Relaxed structures: Fr2PBr5

In Fr2PBr5, a fraction x of the Br atoms was replaced by I. Every composition used one cell of 8 atoms with 5 of these sites, and the atoms and the lattice relaxed.

Fr2PBr5 (I4mm), relaxed in HSE06 (our DFT code):
{"group": "I4mm", "cell": {"a": 8.233, "c": 10.057}, "sites": [["Br", "2a", 0, 0, 0.9901], ["Br", "8c", 0.2212, 0.2212, 0.751], ["Fr", "4b", 0, 0.5, 0.001], ["P", "2a", 0, 0, 0.7661]]}

Fr2PBr5 (I4mm), relaxed in PBEsol (our DFT code):
{"group": "I4mm", "cell": {"a": 7.967, "c": 9.836}, "sites": [["Br", "2a", 0, 0, 0.9984], ["Br", "8c", 0.2276, 0.2276, 0.7495], ["Fr", "4b", 0, 0.5, 0.4992], ["P", "2a", 0, 0, 0.7672]]}

Fr2PBr5 (I4mm), relaxed in r2SCAN (our DFT code):
{"group": "I4mm", "cell": {"a": 8.121, "c": 10.011}, "sites": [["Br", "2a", 0, 0, 0.9943], ["Br", "8c", 0.2261, 0.2261, 0.75], ["Fr", "4b", 0, 0.5, 0.4999], ["P", "2a", 0, 0, 0.7678]]}

Fr2PBr5 (I4mm), relaxed in BEEF-vdW (VASP):
{"group": "I4mm", "cell": {"a": 8.36, "c": 10.241}, "sites": [["Br", "2a", 0, 0, 0.9937], ["Br", "8c", 0.2225, 0.2225, 0.7498], ["Fr", "4b", 0, 0.5, 0.4992], ["P", "2a", 0, 0, 0.7706]]}

Fr2PBr5 (I4mm), relaxed in r2SCAN+D3(BJ)-ATM (our DFT code):
{"group": "I4mm", "cell": {"a": 8.014, "c": 9.95}, "sites": [["Br", "2a", 0, 0, 0.995], ["Br", "8c", 0.2289, 0.2289, 0.75], ["Fr", "4b", 0, 0.5, 0.5], ["P", "2a", 0, 0, 0.7672]]}

Fr2PBr5 (I4mm), relaxed in PBE0 (our DFT code):
{"group": "I4mm", "cell": {"a": 8.222, "c": 10.038}, "sites": [["Br", "2a", 0, 0, 0.9901], ["Br", "8c", 0.2214, 0.2214, 0.751], ["Fr", "4b", 0, 0.5, 0.0009], ["P", "2a", 0, 0, 0.7659]]}

Fr2PIBr4 (I4mm), relaxed in PBEsol (our DFT code):
{"group": "I4mm", "cell": {"a": 8.083, "c": 9.853}, "sites": [["Br", "8c", 0.2242, 0.2242, 0.7458], ["Fr", "4b", 0, 0.5, 0.4959], ["I", "2a", 0, 0, 0.0198], ["P", "2a", 0, 0, 0.7669]]}

Fr2PIBr4 (I4mm), relaxed in r2SCAN+D3(BJ)-ATM (our DFT code):
{"group": "I4mm", "cell": {"a": 8.175, "c": 9.94}, "sites": [["Br", "8c", 0.2243, 0.2243, 0.7466], ["Fr", "4b", 0, 0.5, 0.4963], ["I", "2a", 0, 0, 0.0167], ["P", "2a", 0, 0, 0.7664]]}

Fr2PIBr4 (I4mm), relaxed in PBE0 (our DFT code):
{"group": "I4mm", "cell": {"a": 8.331, "c": 10.073}, "sites": [["Br", "8c", 0.2185, 0.2185, 0.7479], ["Fr", "4b", 0, 0.5, 0.4975], ["I", "2a", 0, 0, 0.0106], ["P", "2a", 0, 0, 0.7648]]}

Fr2PI3Br2 (Cm), relaxed in PBEsol (our DFT code):
{"group": "Cm", "cell": {"a": 10.337, "b": 11.523, "c": 7.852, "beta": 130.9}, "sites": [["Br", "2a", 0.4686, 0.5, 0.4353], ["Br", "2a", 0.4957, 0.5, 0.006], ["Fr", "4b", 0.2505, 0.2502, 0.5026], ["I", "2a", 0.0175, 0.5, 0.5355], ["I", "4b", 0.2514, 0.2591, 0.0051], ["P", "2a", 0.2766, 0.5, 0.0078]]}

Fr2PI3Br2 (Cm), relaxed in r2SCAN (our DFT code):
{"group": "Cm", "cell": {"a": 10.533, "b": 11.794, "c": 8.027, "beta": 130.62}, "sites": [["Br", "2a", 0.4657, 0.5, 0.4292], ["Br", "2a", 0.4917, 0.5, 0.0065], ["Fr", "4b", 0.251, 0.25, 0.5025], ["I", "2a", 0.0204, 0.5, 0.5401], ["I", "4b", 0.2522, 0.261, 0.0053], ["P", "2a", 0.2778, 0.5, 0.0088]]}

Fr2PI3Br2 (Cm), relaxed in BEEF-vdW (VASP):
{"group": "Cm", "cell": {"a": 10.746, "b": 12.114, "c": 8.2, "beta": 130.23}, "sites": [["Br", "2a", 0.4622, 0.5, 0.425], ["Br", "2a", 0.4902, 0.5, 0.0041], ["Fr", "4b", 0.2507, 0.2498, 0.5023], ["I", "2a", 0.0245, 0.5, 0.5492], ["I", "4b", 0.2521, 0.2645, 0.0045], ["P", "2a", 0.2796, 0.5, 0.0081]]}

Fr2PI3Br2 (Cm), relaxed in r2SCAN+D3(BJ)-ATM (our DFT code):
{"group": "Cm", "cell": {"a": 10.449, "b": 11.613, "c": 7.937, "beta": 130.75}, "sites": [["Br", "2a", 0.4686, 0.5, 0.4355], ["Br", "2a", 0.4924, 0.5, 0.0058], ["Fr", "4b", 0.251, 0.2503, 0.5024], ["I", "2a", 0.0177, 0.5, 0.5359], ["I", "4b", 0.2522, 0.2575, 0.0048], ["P", "2a", 0.2769, 0.5, 0.0084]]}

Fr2PI3Br2 (Cm), relaxed in PBE0 (our DFT code):
{"group": "Cm", "cell": {"a": 10.523, "b": 11.967, "c": 8.071, "beta": 130.28}, "sites": [["Br", "2a", 0.4606, 0.5, 0.4176], ["Br", "2a", 0.4886, 0.5, 0.0073], ["Fr", "4b", 0.252, 0.2496, 0.5029], ["I", "2a", 0.0247, 0.5, 0.5452], ["I", "4b", 0.2537, 0.2667, 0.0066], ["P", "2a", 0.2767, 0.5, 0.011]]}

Fr2PI4Br (I4mm), relaxed in PBEsol (our DFT code):
{"group": "I4mm", "cell": {"a": 8.348, "c": 10.454}, "sites": [["Br", "2a", 0, 0, 0.9921], ["Fr", "4b", 0, 0.5, 0.4991], ["I", "8c", 0.2352, 0.2352, 0.7493], ["P", "2a", 0, 0, 0.7746]]}

Fr2PI4Br (I4mm), relaxed in r2SCAN (our DFT code):
{"group": "I4mm", "cell": {"a": 8.585, "c": 10.63}, "sites": [["Br", "2a", 0, 0, 0.9886], ["Fr", "4b", 0, 0.5, 0.4996], ["I", "8c", 0.2322, 0.2322, 0.7497], ["P", "2a", 0, 0, 0.7754]]}

Fr2PI4Br (I4mm), relaxed in r2SCAN+D3(BJ)-ATM (our DFT code):
{"group": "I4mm", "cell": {"a": 8.464, "c": 10.537}, "sites": [["Br", "2a", 0, 0, 0.99], ["Fr", "4b", 0, 0.5, 0.4994], ["I", "8c", 0.2352, 0.2352, 0.7496], ["P", "2a", 0, 0, 0.7749]]}

Fr2PI4Br (I4mm), relaxed in PBE0 (our DFT code):
{"group": "I4mm", "cell": {"a": 8.678, "c": 10.626}, "sites": [["Br", "2a", 0, 0, 0.9847], ["Fr", "4b", 0, 0.5, 0.0005], ["I", "8c", 0.2275, 0.2275, 0.7509], ["P", "2a", 0, 0, 0.773]]}

Fr2PI5 (I4mm), relaxed in PBEsol (our DFT code):
{"group": "I4mm", "cell": {"a": 8.41, "c": 10.522}, "sites": [["Fr", "4b", 0, 0.5, 0.4963], ["I", "2a", 0, 0, 0.0111], ["I", "8c", 0.2329, 0.2329, 0.7461], ["P", "2a", 0, 0, 0.774]]}

Fr2PI5 (I4mm), relaxed in r2SCAN (our DFT code):
{"group": "I4mm", "cell": {"a": 8.651, "c": 10.746}, "sites": [["Fr", "4b", 0, 0.5, 0.4971], ["I", "2a", 0, 0, 0.0062], ["I", "8c", 0.2301, 0.2301, 0.7469], ["P", "2a", 0, 0, 0.7742]]}

Fr2PI5 (I4mm), relaxed in BEEF-vdW (VASP):
{"group": "I4mm", "cell": {"a": 8.923, "c": 10.915}, "sites": [["Fr", "4b", 0, 0.5, 0.4964], ["I", "2a", 0, 0, 0.0059], ["I", "8c", 0.2257, 0.2257, 0.7468], ["P", "2a", 0, 0, 0.776]]}

Fr2PI5 (I4mm), relaxed in r2SCAN+D3(BJ)-ATM (our DFT code):
{"group": "I4mm", "cell": {"a": 8.532, "c": 10.665}, "sites": [["Fr", "4b", 0, 0.5, 0.497], ["I", "2a", 0, 0, 0.0069], ["I", "8c", 0.2329, 0.2329, 0.7469], ["P", "2a", 0, 0, 0.7734]]}

Fr2PI5 (I4mm), relaxed in PBE0 (our DFT code):
{"group": "I4mm", "cell": {"a": 8.723, "c": 10.726}, "sites": [["Fr", "4b", 0, 0.5, 0.498], ["I", "2a", 0, 0, 0.0026], ["I", "8c", 0.226, 0.226, 0.7479], ["P", "2a", 0, 0, 0.7718]]}
